Relaxed structures: Hf5NbRu6

Films of Hf5NbRu6 with (001) faces were cut to different thicknesses. Each has the bulk's composition, and bare surfaces. Indices refer to the conventional cell of the ordered crystal (Immm). On the cubic axes of the simpler crystal in which Nb and Hf aren't told apart, (001) is of the type {110}. The in-plane lattice was held at the bulk's, and all atoms relaxed.

The (001) surface of Hf5NbRu6 (Immm), 6.8 Å film, relaxed in r2SCAN:
12
Lattice="6.4305 0 0 0 4.5526 0 0 0 17.5242" pbc="T T F"
Hf 0 0 6.467
Hf 3.215 0 6.484
Ru 1.579 2.276 6.667
Ru 4.852 2.276 6.667
Ru 1.575 0 8.762
Ru 4.855 0 8.762
Nb 0 2.276 8.762
Hf 3.215 2.276 8.762
Ru 1.579 2.276 10.857
Ru 4.852 2.276 10.857
Hf 3.215 0 11.04
Hf 0 0 11.057

The (001) surface of Hf5NbRu6 (Immm), 6.8 Å film, relaxed in PBEsol:
12
Lattice="6.39 0 0 0 4.5235 0 0 0 17.5242" pbc="T T F"
Hf 0 0 6.478
Hf 3.195 0 6.493
Ru 1.568 2.262 6.679
Ru 4.822 2.262 6.679
Ru 1.566 0 8.762
Ru 4.824 0 8.762
Nb 0 2.262 8.762
Hf 3.195 2.262 8.762
Ru 1.568 2.262 10.845
Ru 4.822 2.262 10.845
Hf 0 0 11.046
Hf 3.195 0 11.031

The (001) surface of Hf5NbRu6 (Immm), 13.6 Å film, relaxed in r2SCAN:
24
Lattice="6.4305 0 0 0 4.5526 0 0 0 24.3015" pbc="T T F"
Hf 0 0 6.377
Hf 3.215 0 6.43
Ru 1.581 2.276 6.673
Ru 4.85 2.276 6.673
Ru 1.576 0 8.747
Ru 4.854 0 8.747
Nb 0 2.276 8.656
Hf 3.215 2.276 8.729
Hf 0 0 10.996
Hf 3.215 0 11.02
Ru 1.597 2.276 11.008
Ru 4.834 2.276 11.008
Ru 1.618 0 13.293
Ru 4.812 0 13.293
Hf 0 2.276 13.282
Hf 3.215 2.276 13.306
Hf 0 0 15.573
Nb 3.215 0 15.646
Ru 1.639 2.276 15.554
Ru 4.791 2.276 15.554
Ru 1.635 0 17.629
Ru 4.796 0 17.629
Hf 0 2.276 17.871
Hf 3.215 2.276 17.924

The (001) surface of Hf5NbRu6 (Immm), 13.6 Å film, relaxed in PBEsol:
24
Lattice="6.39 0 0 0 4.5235 0 0 0 24.3015" pbc="T T F"
Hf 0 0 6.422
Hf 3.195 0 6.469
Ru 1.572 2.262 6.706
Ru 4.818 2.262 6.706
Nb 0 2.262 8.687
Ru 1.567 0 8.764
Ru 4.823 0 8.764
Hf 3.195 2.262 8.755
Hf 0 0 11.004
Hf 3.195 0 11.027
Ru 1.586 2.262 11.013
Ru 4.804 2.262 11.013
Ru 1.609 0 13.288
Ru 4.781 0 13.288
Hf 0 2.262 13.275
Hf 3.195 2.262 13.297
Hf 0 0 15.547
Ru 1.628 2.262 15.538
Ru 4.762 2.262 15.538
Nb 3.195 0 15.615
Ru 1.623 0 17.596
Ru 4.767 0 17.596
Hf 0 2.262 17.833
Hf 3.195 2.262 17.879

The (001) surface of Hf5NbRu6 (Immm), 20.3 Å film, relaxed in r2SCAN:
36
Lattice="6.4305 0 0 0 4.5526 0 0 0 31.0788" pbc="T T F"
Hf 0 0 6.357
Hf 3.215 0 6.406
Ru 1.579 2.276 6.653
Ru 4.851 2.276 6.653
Nb 0 2.276 8.632
Ru 1.578 0 8.724
Ru 4.853 0 8.724
Hf 3.215 2.276 8.704
Hf 0 0 10.968
Hf 3.215 0 10.991
Ru 1.596 2.276 10.987
Ru 4.834 2.276 10.987
Ru 1.618 0 13.287
Ru 4.812 0 13.287
Hf 0 2.276 13.26
Hf 3.215 2.276 13.27
Hf 0 0 15.539
Nb 3.215 0 15.539
Ru 1.628 2.276 15.539
Ru 4.803 2.276 15.539
Ru 1.618 0 17.792
Ru 4.812 0 17.792
Hf 0 2.276 17.819
Hf 3.215 2.276 17.809
Hf 0 0 20.111
Hf 3.215 0 20.088
Ru 1.596 2.276 20.092
Ru 4.834 2.276 20.092
Ru 1.578 0 22.354
Ru 4.853 0 22.354
Nb 0 2.276 22.447
Hf 3.215 2.276 22.375
Ru 1.579 2.276 24.426
Ru 4.851 2.276 24.426
Hf 0 0 24.722
Hf 3.215 0 24.673

The (001) surface of Hf5NbRu6 (Immm), 20.3 Å film, relaxed in PBEsol:
36
Lattice="6.39 0 0 0 4.5235 0 0 0 31.0788" pbc="T T F"
Hf 0 0 6.427
Hf 3.195 0 6.471
Ru 1.571 2.262 6.712
Ru 4.819 2.262 6.712
Nb 0 2.262 8.688
Ru 1.568 0 8.765
Ru 4.822 0 8.765
Hf 3.195 2.262 8.756
Hf 0 0 11.002
Hf 3.195 0 11.025
Ru 1.586 2.262 11.014
Ru 4.804 2.262 11.014
Ru 1.608 0 13.301
Ru 4.782 0 13.301
Hf 0 2.262 13.277
Hf 3.195 2.262 13.288
Hf 0 0 15.539
Nb 3.195 0 15.539
Ru 1.617 2.262 15.539
Ru 4.773 2.262 15.539
Ru 1.608 0 17.778
Ru 4.782 0 17.778
Hf 0 2.262 17.802
Hf 3.195 2.262 17.791
Hf 0 0 20.077
Hf 3.195 0 20.054
Ru 1.586 2.262 20.065
Ru 4.804 2.262 20.065
Ru 1.568 0 22.314
Ru 4.822 0 22.314
Hf 3.195 2.262 22.323
Nb 0 2.262 22.391
Ru 1.571 2.262 24.367
Ru 4.819 2.262 24.367
Hf 3.195 0 24.608
Hf 0 0 24.652
